Relaxed structures from a DFT study of Ir substituting for Al at the metastable form of the coincidence interface of IrAl(110) with O-terminated α-quartz SiO2(0001)

They can include metastable forms and reference structures, such as a clean host or a free molecule. Learned potentials proposed many of the starting structures, and made any amorphous part.

A periodic cell (Al62Ir64O72Si30), relaxed in r2SCAN with the first 38 atoms held:
228
Lattice="0 8.4671 0 -14.9678 0 0 -0.5957 -0.9874 24.3808" pbc="T T T"
Al -13.239 5.797 0.033
Ir -11.657 3.868 0.146
Al -4.309 5.951 0.081
Ir -5.744 3.912 0.221
Ir -14.895 3.961 0.208
Ir -8.651 4.042 0.193
Ir -2.749 4.044 0.239
Ir -8.664 8.09 0.151
Ir -14.698 8.233 0.214
Ir -11.919 8.235 0.2
Ir -2.847 8.153 0.22
Ir -5.692 8.268 0.215
Si -12.256 1.557 21.5
Si -9.775 5.786 21.554
Si -14.774 5.717 21.72
Si -7.332 1.705 21.752
Si -2.222 1.683 21.795
Si -4.748 5.97 21.777
O -13.635 0.93 21.986
O -1.036 4.882 22.315
O -11.019 5.281 22.415
O -5.954 1.797 22.627
O -8.52 5.962 22.594
O -3.39 6.124 22.657
O -8.517 1.455 22.835
O -11.308 1.643 22.833
O -3.344 1.231 22.923
O -0.981 1.627 22.895
O -5.862 5.511 22.922
O -13.757 5.891 22.994
Al -14.227 0.885 23.607
Al -2.142 5.131 23.638
Al -4.931 0.855 23.801
Al -7.631 5.021 23.814
Al -10.921 5.033 24.148
Al -10.831 0.613 24.221
Al -1.972 0.691 24.34
Al -7.91 0.736 24.374
Al -13.241 3.764 2.091
Al -10.239 3.792 2.135
Al -10.267 8.016 2.074
Al -1.273 8.021 2.146
Ir -14.772 1.713 2.198
Ir -11.744 1.672 2.184
Ir -8.777 1.663 2.156
Ir -5.779 1.69 2.217
Ir -2.788 1.68 2.193
Al -7.263 3.803 2.176
Al -4.271 3.783 2.196
Al -1.302 3.816 2.228
Ir -14.748 5.908 2.185
Ir -11.765 5.901 2.157
Ir -8.78 5.918 2.184
Ir -5.784 5.917 2.199
Ir -2.772 5.939 2.24
Al -13.279 8.043 2.212
Al -7.261 8.012 2.169
Al -4.281 8.044 2.226
Al -13.258 1.692 4.244
Al -10.282 1.681 4.233
Al -13.273 5.915 4.234
Al -10.262 5.919 4.232
Al -7.273 1.685 4.253
Al -4.274 1.689 4.276
Al -1.292 1.693 4.255
Ir -14.747 3.797 4.303
Ir -11.766 3.801 4.274
Ir -8.774 3.785 4.28
Ir -5.775 3.804 4.306
Ir -2.788 3.806 4.317
Al -7.286 5.923 4.251
Al -4.28 5.928 4.266
Al -1.272 5.927 4.277
Ir -14.769 8.045 4.3
Ir -11.764 8.016 4.275
Ir -8.78 8.04 4.282
Ir -5.782 8.031 4.312
Ir -2.772 8.038 4.324
Ir -14.76 1.681 6.383
Ir -11.774 1.665 6.355
Ir -8.784 1.688 6.362
Ir -5.768 1.686 6.372
Ir -2.777 1.695 6.389
Al -13.265 3.802 6.415
Al -10.278 3.794 6.404
Al -7.263 3.801 6.399
Al -4.281 3.804 6.441
Al -1.272 3.802 6.418
Ir -14.759 5.921 6.377
Ir -11.777 5.914 6.351
Ir -8.774 5.906 6.351
Ir -5.77 5.916 6.377
Ir -2.775 5.913 6.388
Al -13.279 8.029 6.403
Al -10.277 8.033 6.388
Al -7.285 8.038 6.419
Al -4.257 8.042 6.426
Al -1.288 8.044 6.466
Ir -11.76 3.802 8.449
Al -10.262 5.906 8.429
Ir -5.771 8.051 8.449
Al -13.256 1.71 8.489
Al -10.317 1.703 8.502
Al -7.262 1.68 8.454
Al -4.255 1.688 8.544
Ir -14.783 3.818 8.472
Ir -8.723 3.813 8.484
Ir -5.804 3.821 8.516
Ir -2.766 3.808 8.488
Al -13.312 5.895 8.539
Al -4.254 5.942 8.51
Al -7.285 5.952 8.489
Ir -14.715 8.032 8.494
Ir -11.754 8.021 8.504
Ir -8.823 8.056 8.463
Ir -2.796 8.055 8.493
Al -1.301 1.669 8.569
Al -1.279 5.956 8.553
Ir -14.711 1.641 10.503
Ir -8.804 1.654 10.451
Ir -5.762 1.67 10.511
Ir -11.765 5.756 10.468
Ir -8.795 6.035 10.483
Ir -5.797 5.993 10.486
Al -7.287 -0.362 10.635
Ir -11.801 1.888 10.596
Ir -14.789 6.014 10.646
Ir -2.767 6.042 10.578
Ir -2.852 1.61 10.681
Al -10.085 3.857 10.712
Al -4.247 3.896 10.669
Ir -13.079 -0.392 10.843
Ir -10.513 -0.431 10.883
Ir -7.294 3.798 10.877
Ir -1.228 3.8 10.893
Al -1.196 -0.352 11.342
Al -13.478 3.774 11.26
Al -4.377 7.878 11.325
Al -7.23 5.778 12.515
Al -9.897 1.517 12.6
Al -4.561 1.644 12.632
Al -12.925 6.08 12.606
Al -1.914 5.257 12.804
Al -1.105 2.229 12.855
O -13.176 4.287 13.039
O -10.329 -0.105 13.113
O -4.805 -0.086 13.143
O -1.08 0.305 13.118
O -7.537 4.145 13.115
O -2.27 3.747 13.743
O -6.886 6.841 13.806
O -9.509 2.534 13.911
O -14.813 2.491 14.034
O -1.99 6.51 14.002
O -12.212 6.694 14.031
O -4.54 2.537 14.075
Si -5.862 -0.541 14.355
Si -13.796 3.638 14.448
Si -8.471 3.662 14.368
Si -11.183 7.848 14.422
Si -1.334 -0.587 14.502
Si -3.519 3.528 14.789
O -6.688 0.751 14.867
O -9.276 4.952 14.923
O -11.982 0.647 15.024
O -14.555 4.906 15.11
O -4.291 4.895 15.146
O -2.251 0.434 15.366
O -12.64 3.12 15.461
O -7.47 3.164 15.54
O -10.081 7.373 15.511
O -15.036 7.464 15.455
O -4.987 7.384 15.596
Si -6.962 1.748 16.115
O -2.847 2.918 16.12
Si -9.525 5.993 16.133
Si -12.107 1.761 16.18
Si -14.586 6.087 16.209
Si -4.527 6.01 16.291
Si -2.241 1.497 16.585
O -10.66 1.984 16.868
O -13.135 6.284 16.877
O -8.14 6.26 16.924
O -5.6 1.966 16.959
O -8.118 1.159 17.08
O -0.756 1.742 17.129
O -3.154 6.28 17.073
O -10.629 5.411 17.16
O -13.148 1.265 17.323
O -5.638 5.53 17.357
O -0.655 5.628 17.375
O -3.225 0.967 17.745
Si -9.518 1.395 17.853
Si -12.03 5.7 17.905
Si -7.098 5.7 18.017
Si -2.065 5.781 18.141
Si -14.52 1.432 18.152
Si -4.693 1.469 18.196
O -9.938 -0.035 18.473
O -12.506 4.293 18.535
O -7.55 4.256 18.571
O -5.398 0.205 18.878
O -2.554 4.409 18.858
O -14.881 0.081 18.971
O -9.331 2.433 19.081
O -11.86 6.781 19.091
O -14.413 2.646 19.21
O -4.527 2.673 19.262
O -7.045 6.702 19.295
O -1.948 6.892 19.297
Si -10.854 -0.577 19.69
Si -8.483 3.632 19.729
Si -13.357 3.732 19.784
Si -3.555 3.758 19.944
Si -6.255 -0.554 19.994
Si -0.968 -0.53 20.027
O -11.647 0.667 20.308
O -9.446 4.75 20.351
O -14.151 4.959 20.452
O -4.516 4.862 20.637
O -7.267 0.461 20.719
O -1.938 0.607 20.656
O -12.416 3.049 20.893
O -7.541 3.072 20.929
O -9.977 7.235 20.867
O -2.671 3.048 21.107
O -5.218 7.353 21.118
O -15.187 7.197 21.236

A periodic cell (Al62Ir64O72Si30), relaxed in r2SCAN with the first 38 atoms held:
228
Lattice="0 8.4671 0 -14.9678 0 0 -0.5957 -0.9874 24.3808" pbc="T T T"
Al -13.239 5.797 0.033
Ir -11.657 3.868 0.146
Al -4.309 5.951 0.081
Ir -5.744 3.912 0.221
Ir -14.895 3.961 0.208
Ir -8.651 4.042 0.193
Ir -2.749 4.044 0.239
Ir -8.664 8.09 0.151
Ir -14.698 8.233 0.214
Ir -11.919 8.235 0.2
Ir -2.847 8.153 0.22
Ir -5.692 8.268 0.215
Si -12.256 1.557 21.5
Si -9.775 5.786 21.554
Si -14.774 5.717 21.72
Si -7.332 1.705 21.752
Si -2.222 1.683 21.795
Si -4.748 5.97 21.777
O -13.635 0.93 21.986
O -1.036 4.882 22.315
O -11.019 5.281 22.415
O -5.954 1.797 22.627
O -8.52 5.962 22.594
O -3.39 6.124 22.657
O -8.517 1.455 22.835
O -11.308 1.643 22.833
O -3.344 1.231 22.923
O -0.981 1.627 22.895
O -5.862 5.511 22.922
O -13.757 5.891 22.994
Al -14.227 0.885 23.607
Al -2.142 5.131 23.638
Al -4.931 0.855 23.801
Al -7.631 5.021 23.814
Al -10.921 5.033 24.148
Al -10.831 0.613 24.221
Al -1.972 0.691 24.34
Al -7.91 0.736 24.374
Al -13.241 3.759 2.088
Al -10.239 3.786 2.135
Al -10.266 8.012 2.078
Al -1.274 8.017 2.148
Ir -14.773 1.709 2.199
Ir -11.743 1.667 2.182
Ir -8.774 1.658 2.159
Ir -5.78 1.683 2.224
Ir -2.79 1.675 2.196
Al -7.262 3.796 2.178
Al -4.272 3.776 2.199
Al -1.304 3.81 2.227
Ir -14.75 5.905 2.182
Ir -11.763 5.899 2.154
Ir -8.779 5.912 2.187
Ir -5.783 5.909 2.206
Ir -2.774 5.934 2.242
Al -13.279 8.039 2.214
Al -7.26 8.005 2.174
Al -4.282 8.038 2.229
Al -13.257 1.684 4.244
Al -10.282 1.672 4.233
Al -13.276 5.912 4.227
Al -10.261 5.913 4.23
Al -7.273 1.672 4.261
Al -4.275 1.678 4.283
Al -1.293 1.683 4.257
Ir -14.749 3.79 4.299
Ir -11.767 3.797 4.267
Ir -8.771 3.774 4.284
Ir -5.778 3.791 4.319
Ir -2.789 3.797 4.318
Al -7.285 5.915 4.255
Al -4.281 5.919 4.27
Al -1.269 5.923 4.273
Ir -14.767 8.04 4.301
Ir -11.762 8.01 4.277
Ir -8.778 8.03 4.29
Ir -5.781 8.02 4.325
Ir -2.775 8.028 4.329
Ir -11.769 1.667 6.348
Ir -11.783 5.903 6.338
Ir -14.76 1.668 6.384
Ir -8.786 1.671 6.37
Ir -5.771 1.663 6.395
Ir -2.779 1.68 6.391
Al -13.273 3.791 6.407
Al -10.282 3.781 6.39
Al -7.266 3.784 6.423
Al -4.284 3.786 6.441
Al -1.261 3.79 6.413
Ir -14.758 5.918 6.374
Ir -8.771 5.893 6.352
Ir -5.773 5.902 6.391
Ir -2.77 5.901 6.382
Al -13.274 8.027 6.424
Al -10.281 8.026 6.402
Al -7.28 8.021 6.446
Al -4.262 8.029 6.451
Al -1.289 8.035 6.464
Ir -11.759 3.785 8.433
Al -10.302 5.918 8.386
Al -13.25 1.699 8.493
Al -10.31 1.665 8.521
Al -7.285 1.674 8.454
Ir -14.773 3.809 8.476
Ir -8.778 3.789 8.489
Ir -5.782 3.784 8.541
Ir -2.756 3.787 8.471
Al -13.3 5.895 8.53
Al -7.286 5.913 8.488
Al -4.228 5.919 8.481
Al -1.279 5.937 8.545
Ir -14.737 8.029 8.521
Ir -11.792 8.029 8.464
Ir -8.803 8.03 8.479
Ir -5.769 8.02 8.527
Ir -2.784 8.045 8.503
Al -4.267 1.667 8.564
Al -1.299 1.667 8.567
Ir -8.899 5.947 10.424
Ir -8.789 1.601 10.506
Ir -14.711 1.668 10.502
Ir -5.831 1.675 10.534
Ir -11.729 5.81 10.452
Ir -5.723 5.85 10.453
Ir -11.74 1.742 10.605
Ir -14.792 5.942 10.611
Ir -2.775 6.063 10.579
Ir -2.874 1.558 10.695
Al -10.232 3.795 10.671
Al -4.117 3.834 10.677
Ir -7.319 7.985 10.785
Ir -13.239 -0.434 10.858
Ir -7.35 3.804 10.851
Ir -1.24 3.79 10.89
Al -13.299 3.74 11.201
Al -10.458 7.909 11.188
Al -1.162 -0.37 11.339
Al -4.507 7.868 11.303
Al -7.252 5.93 12.464
Al -4.526 1.626 12.638
Al -10.14 1.663 12.6
Al -12.871 6.063 12.591
Al -1.936 5.25 12.803
Al -1.122 2.228 12.857
O -10.379 -0.072 13.044
O -13.153 4.279 13.013
O -7.636 4.271 13.021
O -4.808 -0.098 13.142
O -1.072 0.301 13.112
O -2.283 3.744 13.749
O -9.557 2.61 13.883
O -6.815 6.758 13.896
O -14.817 2.5 14.021
O -1.989 6.509 13.996
O -12.181 6.698 14.028
O -4.556 2.542 14.069
Si -8.486 3.724 14.31
Si -5.841 -0.551 14.377
Si -13.797 3.649 14.418
Si -11.172 7.868 14.412
Si -1.339 -0.586 14.495
Si -3.537 3.533 14.791
O -6.691 0.732 14.865
O -9.273 4.991 14.929
O -11.955 0.686 14.988
O -14.547 4.929 15.07
O -4.299 4.906 15.145
O -2.258 0.445 15.348
O -12.65 3.137 15.446
O -7.445 3.176 15.425
O -10.043 7.419 15.478
O -15.048 7.47 15.461
O -4.938 7.42 15.621
Si -6.974 1.775 16.07
O -2.869 2.919 16.123
Si -9.51 6.037 16.13
Si -12.121 1.78 16.165
Si -14.587 6.087 16.195
Si -4.516 6.022 16.293
Si -2.265 1.493 16.579
O -10.691 2.006 16.878
O -5.63 1.996 16.946
O -13.136 6.288 16.862
O -8.132 6.295 16.93
O -8.149 1.22 17.032
O -0.787 1.734 17.142
O -10.625 5.467 17.149
O -3.135 6.262 17.07
O -13.176 1.257 17.281
O -5.634 5.549 17.358
O -0.642 5.605 17.364
O -3.264 0.954 17.722
Si -9.53 1.419 17.841
Si -12.03 5.724 17.899
Si -7.094 5.713 18.018
Si -14.529 1.436 18.14
Si -2.047 5.772 18.139
Si -4.721 1.484 18.178
O -9.93 -0.02 18.463
O -12.485 4.314 18.538
O -7.556 4.265 18.555
O -5.432 0.23 18.874
O -2.538 4.409 18.869
O -14.865 0.094 18.981
O -9.335 2.444 19.076
O -11.869 6.81 19.079
O -14.399 2.663 19.18
O -4.528 2.688 19.241
O -7.042 6.699 19.306
O -1.925 6.897 19.281
Si -10.846 -0.565 19.682
Si -8.478 3.637 19.723
Si -13.348 3.741 19.776
Si -3.555 3.759 19.94
Si -6.257 -0.551 19.998
Si -0.959 -0.526 20.026
O -11.635 0.677 20.307
O -9.44 4.75 20.353
O -14.15 4.961 20.449
O -4.516 4.863 20.636
O -7.275 0.451 20.733
O -1.935 0.609 20.653
O -12.419 3.048 20.89
O -7.533 3.067 20.916
O -9.976 7.231 20.855
O -2.68 3.044 21.106
O -5.208 7.356 21.111
O -15.186 7.198 21.238

A periodic cell (Al62Ir64O72Si30), relaxed in r2SCAN with the first 38 atoms held:
228
Lattice="0 8.4671 0 -14.9678 0 0 -0.5957 -0.9874 24.3808" pbc="T T T"
Al -13.239 5.797 0.033
Ir -11.657 3.868 0.146
Al -4.309 5.951 0.081
Ir -5.744 3.912 0.221
Ir -14.895 3.961 0.208
Ir -8.651 4.042 0.193
Ir -2.749 4.044 0.239
Ir -8.664 8.09 0.151
Ir -14.698 8.233 0.214
Ir -11.919 8.235 0.2
Ir -2.847 8.153 0.22
Ir -5.692 8.268 0.215
Si -12.256 1.557 21.5
Si -9.775 5.786 21.554
Si -14.774 5.717 21.72
Si -7.332 1.705 21.752
Si -2.222 1.683 21.795
Si -4.748 5.97 21.777
O -13.635 0.93 21.986
O -1.036 4.882 22.315
O -11.019 5.281 22.415
O -5.954 1.797 22.627
O -8.52 5.962 22.594
O -3.39 6.124 22.657
O -8.517 1.455 22.835
O -11.308 1.643 22.833
O -3.344 1.231 22.923
O -0.981 1.627 22.895
O -5.862 5.511 22.922
O -13.757 5.891 22.994
Al -14.227 0.885 23.607
Al -2.142 5.131 23.638
Al -4.931 0.855 23.801
Al -7.631 5.021 23.814
Al -10.921 5.033 24.148
Al -10.831 0.613 24.221
Al -1.972 0.691 24.34
Al -7.91 0.736 24.374
Al -13.241 3.759 2.091
Al -10.242 3.788 2.133
Al -10.27 8.012 2.075
Ir -14.77 1.707 2.208
Ir -11.746 1.667 2.189
Ir -8.778 1.66 2.152
Ir -5.775 1.685 2.215
Ir -2.783 1.676 2.197
Al -7.262 3.799 2.174
Al -4.267 3.777 2.194
Al -1.299 3.81 2.23
Ir -14.746 5.904 2.193
Ir -11.768 5.898 2.161
Ir -8.782 5.915 2.179
Ir -5.78 5.913 2.196
Ir -2.766 5.934 2.244
Al -13.28 8.038 2.217
Al -7.26 8.008 2.166
Al -4.275 8.04 2.225
Al -1.269 8.017 2.15
Al -10.282 1.674 4.231
Al -7.271 1.679 4.246
Al -13.273 5.91 4.245
Al -10.265 5.914 4.23
Al -7.281 5.916 4.238
Al -13.256 1.685 4.254
Al -4.271 1.682 4.277
Al -1.289 1.685 4.262
Ir -14.746 3.79 4.313
Ir -11.768 3.797 4.28
Ir -8.774 3.778 4.271
Ir -5.771 3.797 4.303
Ir -2.788 3.799 4.321
Al -4.277 5.921 4.261
Al -1.267 5.922 4.286
Ir -14.763 8.037 4.32
Ir -11.768 8.01 4.288
Ir -8.778 8.033 4.273
Ir -5.777 8.024 4.305
Ir -2.767 8.031 4.331
Ir -8.781 1.678 6.347
Ir -8.763 5.897 6.327
Ir -14.758 1.67 6.401
Ir -11.767 1.665 6.367
Ir -5.768 1.674 6.371
Ir -2.776 1.681 6.399
Al -13.259 3.796 6.429
Al -10.28 3.785 6.395
Al -7.264 3.788 6.383
Al -4.281 3.791 6.447
Al -1.278 3.792 6.408
Ir -14.757 5.913 6.403
Ir -11.776 5.909 6.37
Ir -5.768 5.907 6.37
Ir -2.782 5.906 6.392
Al -10.274 8.028 6.38
Al -7.271 8.031 6.401
Al -4.259 8.034 6.428
Al -13.268 8.022 6.46
Al -1.291 8.036 6.479
Al -10.223 5.914 8.389
Ir -8.783 8.039 8.412
Al -13.239 1.683 8.48
Al -10.294 1.679 8.514
Al -7.277 1.668 8.456
Ir -14.751 3.808 8.519
Ir -11.742 3.799 8.494
Ir -8.737 3.797 8.461
Ir -5.82 3.805 8.507
Ir -2.753 3.789 8.49
Al -7.281 5.938 8.471
Al -4.268 5.923 8.515
Al -1.314 5.941 8.524
Ir -11.729 8.024 8.508
Ir -5.765 8.04 8.457
Ir -2.815 8.047 8.516
Al -4.272 1.685 8.553
Al -1.311 1.663 8.583
Al -13.305 5.917 8.58
Ir -14.761 8.027 8.553
Ir -11.615 5.833 10.426
Ir -14.689 1.598 10.494
Ir -8.819 1.571 10.497
Ir -5.799 1.66 10.517
Ir -8.788 6.035 10.479
Ir -5.827 5.959 10.48
Al -7.284 -0.396 10.639
Ir -11.777 1.744 10.575
Ir -2.794 5.987 10.586
Ir -14.961 6.07 10.635
Ir -2.868 1.656 10.695
Al -10.118 3.803 10.663
Al -4.295 3.886 10.663
Ir -13.162 7.957 10.824
Ir -7.355 3.768 10.885
Ir -1.12 3.771 10.923
Ir -13.411 3.863 10.882
Al -10.405 7.937 11.203
Al -4.385 7.859 11.285
Al -1.313 -0.32 11.361
Al -7.235 5.77 12.514
Al -9.998 1.645 12.608
Al -4.571 1.624 12.625
Al -12.845 5.984 12.553
Al -1.954 5.234 12.81
Al -1.162 2.262 12.908
O -10.383 -0.054 13.048
O -13.131 4.274 13.027
O -4.814 -0.107 13.126
O -1.135 0.323 13.125
O -7.558 4.132 13.105
O -2.295 3.72 13.757
O -6.887 6.819 13.815
O -14.816 2.471 14.028
O -9.559 2.57 13.959
O -2.006 6.5 13.995
O -12.169 6.683 13.972
O -4.563 2.514 14.075
Si -5.862 -0.555 14.347
Si -13.788 3.625 14.399
Si -8.477 3.673 14.379
Si -11.182 7.856 14.401
Si -1.351 7.87 14.499
Si -3.55 3.501 14.803
O -6.69 0.735 14.864
O -9.25 4.981 14.929
O -11.985 0.642 15.008
O -14.551 4.891 15.077
O -4.308 4.875 15.154
O -2.265 0.406 15.389
O -12.64 3.113 15.435
O -15.039 7.45 15.427
O -7.466 3.156 15.53
O -10.047 7.401 15.459
O -4.981 7.375 15.586
Si -6.965 1.738 16.107
O -2.869 2.892 16.128
Si -9.512 6.029 16.125
Si -12.114 1.763 16.164
Si -14.588 6.068 16.177
Si -4.532 6.003 16.291
Si -2.253 1.476 16.599
O -10.669 1.979 16.858
O -13.141 6.277 16.852
O -8.137 6.294 16.931
O -5.604 1.958 16.955
O -8.126 1.158 17.07
O -0.77 1.732 17.138
O -10.631 5.459 17.14
O -3.156 6.268 17.068
O -13.157 1.263 17.303
O -0.658 5.613 17.346
O -5.644 5.535 17.361
O -3.237 0.951 17.762
Si -9.525 1.395 17.844
Si -12.036 5.715 17.891
Si -7.104 5.708 18.021
Si -14.519 1.436 18.147
Si -2.057 5.777 18.13
Si -4.703 1.47 18.2
O -9.943 -0.036 18.464
O -12.49 4.306 18.532
O -7.566 4.262 18.558
O -5.419 0.215 18.887
O -2.546 4.412 18.86
O -14.865 0.092 18.983
O -9.338 2.434 19.07
O -11.878 6.798 19.076
O -14.404 2.662 19.19
O -4.531 2.685 19.252
O -7.046 6.696 19.309
O -1.929 6.898 19.275
Si -10.86 -0.576 19.683
Si -8.487 3.63 19.723
Si -13.348 3.74 19.777
Si -3.554 3.761 19.94
Si -6.26 -0.556 20.004
Si -0.962 -0.527 20.025
O -11.643 0.67 20.308
O -9.447 4.744 20.355
O -14.146 4.962 20.45
O -4.514 4.865 20.635
O -7.277 0.451 20.731
O -1.938 0.606 20.655
O -12.415 3.047 20.887
O -7.537 3.064 20.914
O -9.982 7.227 20.854
O -2.674 3.045 21.103
O -5.214 7.356 21.12
O -15.19 7.196 21.236

A periodic cell (Al62Ir64O72Si30), relaxed in r2SCAN with the first 38 atoms held:
228
Lattice="0 8.4671 0 -14.9678 0 0 -0.5957 -0.9874 24.3808" pbc="T T T"
Al -13.239 5.797 0.033
Ir -11.657 3.868 0.146
Al -4.309 5.951 0.081
Ir -5.744 3.912 0.221
Ir -14.895 3.961 0.208
Ir -8.651 4.042 0.193
Ir -2.749 4.044 0.239
Ir -8.664 8.09 0.151
Ir -14.698 8.233 0.214
Ir -11.919 8.235 0.2
Ir -2.847 8.153 0.22
Ir -5.692 8.268 0.215
Si -12.256 1.557 21.5
Si -9.775 5.786 21.554
Si -14.774 5.717 21.72
Si -7.332 1.705 21.752
Si -2.222 1.683 21.795
Si -4.748 5.97 21.777
O -13.635 0.93 21.986
O -1.036 4.882 22.315
O -11.019 5.281 22.415
O -5.954 1.797 22.627
O -8.52 5.962 22.594
O -3.39 6.124 22.657
O -8.517 1.455 22.835
O -11.308 1.643 22.833
O -3.344 1.231 22.923
O -0.981 1.627 22.895
O -5.862 5.511 22.922
O -13.757 5.891 22.994
Al -14.227 0.885 23.607
Al -2.142 5.131 23.638
Al -4.931 0.855 23.801
Al -7.631 5.021 23.814
Al -10.921 5.033 24.148
Al -10.831 0.613 24.221
Al -1.972 0.691 24.34
Al -7.91 0.736 24.374
Al -13.238 3.764 2.09
Al -10.236 3.792 2.131
Al -10.265 8.015 2.074
Al -1.268 8.021 2.148
Ir -14.768 1.713 2.199
Ir -11.74 1.671 2.18
Ir -8.772 1.663 2.151
Ir -5.773 1.689 2.216
Ir -2.782 1.678 2.197
Al -7.258 3.803 2.174
Al -4.265 3.782 2.196
Al -1.299 3.814 2.229
Ir -14.745 5.907 2.187
Ir -11.761 5.903 2.153
Ir -8.775 5.918 2.179
Ir -5.777 5.915 2.199
Ir -2.765 5.938 2.243
Al -13.277 8.043 2.213
Al -7.256 8.01 2.167
Al -4.274 8.042 2.226
Al -13.25 1.691 4.241
Al -10.272 1.68 4.226
Al -7.265 1.683 4.249
Al -13.264 5.915 4.234
Al -10.255 5.919 4.225
Al -7.278 5.921 4.246
Al -4.271 1.688 4.276
Al -1.283 1.692 4.256
Ir -14.741 3.797 4.304
Ir -11.758 3.803 4.266
Ir -8.765 3.784 4.27
Ir -5.768 3.803 4.305
Ir -2.782 3.805 4.321
Al -4.271 5.925 4.266
Al -1.265 5.926 4.282
Ir -14.76 8.042 4.307
Ir -11.756 8.016 4.273
Ir -8.771 8.038 4.274
Ir -5.773 8.029 4.309
Ir -2.764 8.035 4.33
Ir -11.753 1.674 6.341
Ir -11.76 5.912 6.348
Ir -8.764 5.903 6.338
Ir -14.749 1.679 6.377
Ir -8.77 1.686 6.351
Ir -5.764 1.681 6.376
Ir -2.773 1.697 6.391
Al -13.251 3.801 6.41
Al -10.266 3.793 6.388
Al -7.257 3.797 6.391
Al -4.278 3.801 6.445
Al -1.26 3.802 6.424
Ir -14.745 5.919 6.384
Ir -5.763 5.915 6.375
Ir -2.768 5.906 6.398
Al -13.254 8.031 6.423
Al -10.266 8.034 6.38
Al -7.271 8.038 6.411
Al -4.252 8.039 6.428
Al -1.282 8.039 6.471
Ir -11.725 3.796 8.439
Al -10.248 5.926 8.436
Ir -8.785 8.045 8.423
Al -13.201 1.713 8.473
Al -10.28 1.683 8.501
Al -7.267 1.68 8.481
Al -4.265 1.695 8.539
Al -1.31 1.666 8.529
Ir -14.759 3.8 8.482
Ir -8.725 3.81 8.468
Ir -5.806 3.817 8.509
Ir -2.755 3.815 8.521
Al -13.273 5.905 8.525
Al -7.277 5.947 8.48
Al -4.26 5.94 8.517
Al -1.256 5.968 8.542
Ir -11.752 8.035 8.464
Ir -5.762 8.047 8.458
Ir -2.805 8.049 8.502
Ir -14.704 8.056 8.504
Ir -8.828 1.575 10.504
Ir -14.751 1.662 10.475
Ir -5.752 1.664 10.529
Ir -11.722 5.792 10.465
Ir -8.78 6.045 10.491
Ir -5.81 5.963 10.489
Al -7.266 -0.383 10.647
Ir -11.718 1.761 10.59
Ir -14.727 5.931 10.611
Ir -2.755 6.053 10.591
Ir -2.822 1.551 10.681
Al -10.11 3.849 10.669
Al -4.267 3.875 10.666
Ir -13.165 -0.402 10.82
Ir -7.35 3.762 10.881
Ir -1.24 3.875 10.877
Al -13.268 3.71 11.217
Al -10.461 7.867 11.233
Al -4.393 7.873 11.325
Al -1.065 -0.399 11.434
Al -7.213 5.761 12.53
Al -10.095 1.643 12.609
Ir -1.014 2.245 12.578
Al -12.925 6.05 12.583
Al -4.531 1.638 12.67
Al -2.133 5.365 12.881
O -13.186 4.246 13.025
O -10.403 -0.079 13.063
O -4.8 -0.097 13.149
O -7.57 4.125 13.104
O -0.827 0.045 13.172
O -2.499 3.925 13.767
O -6.852 6.806 13.83
O -9.589 2.575 13.936
O -12.237 6.709 14.011
O -4.626 2.507 14.121
O -2.139 6.546 14.135
O -14.844 2.461 14.154
Si -5.852 -0.549 14.373
Si -8.501 3.667 14.37
Si -11.212 7.858 14.422
Si -13.811 3.651 14.456
Si -1.342 7.861 14.575
Si -3.652 3.557 14.828
O -6.714 0.724 14.872
O -9.266 4.981 14.924
O -11.985 0.675 15.01
O -14.553 4.94 15.087
O -4.511 4.858 15.242
O -2.237 0.525 15.312
O -12.651 3.141 15.473
O -7.505 3.144 15.53
O -10.087 7.387 15.482
O -15.122 7.436 15.615
O -4.977 7.412 15.63
Si -6.987 1.734 16.109
O -2.902 2.966 16.131
Si -9.523 6.017 16.133
Si -12.131 1.774 16.186
Si -14.611 6.045 16.267
Si -4.56 6.03 16.342
Si -2.266 1.549 16.559
O -10.69 1.986 16.886
O -13.145 6.253 16.899
O -8.143 6.288 16.931
O -5.638 1.966 16.971
O -3.13 6.233 17.045
O -8.148 1.148 17.072
O -0.796 1.796 17.15
O -10.628 5.435 17.158
O -13.188 1.264 17.303
O -0.645 5.511 17.43
O -5.634 5.637 17.48
O -3.25 0.965 17.704
Si -9.536 1.392 17.857
Si -12.027 5.69 17.92
Si -14.553 1.442 18.146
Si -7.129 5.733 18.057
Si -2.073 5.737 18.147
Si -4.713 1.448 18.187
O -9.955 -0.042 18.47
O -12.484 4.277 18.547
O -7.572 4.269 18.568
O -5.414 0.171 18.858
O -2.594 4.386 18.87
O -14.911 0.085 18.955
O -9.335 2.427 19.084
O -11.866 6.771 19.107
O -14.407 2.64 19.22
O -4.548 2.633 19.281
O -1.956 6.873 19.284
O -7.124 6.714 19.351
Si -10.861 -0.582 19.696
Si -8.491 3.63 19.73
Si -13.353 3.727 19.79
Si -6.267 -0.559 19.997
Si -0.986 -0.54 20.016
Si -3.588 3.734 19.954
O -11.65 0.668 20.307
O -9.457 4.746 20.353
O -14.145 4.956 20.455
O -7.263 0.472 20.718
O -1.95 0.598 20.658
O -4.541 4.842 20.652
O -12.412 3.051 20.904
O -7.546 3.074 20.93
O -9.979 7.237 20.872
O -2.682 3.046 21.115
O -5.218 7.349 21.11
O -15.193 7.192 21.223
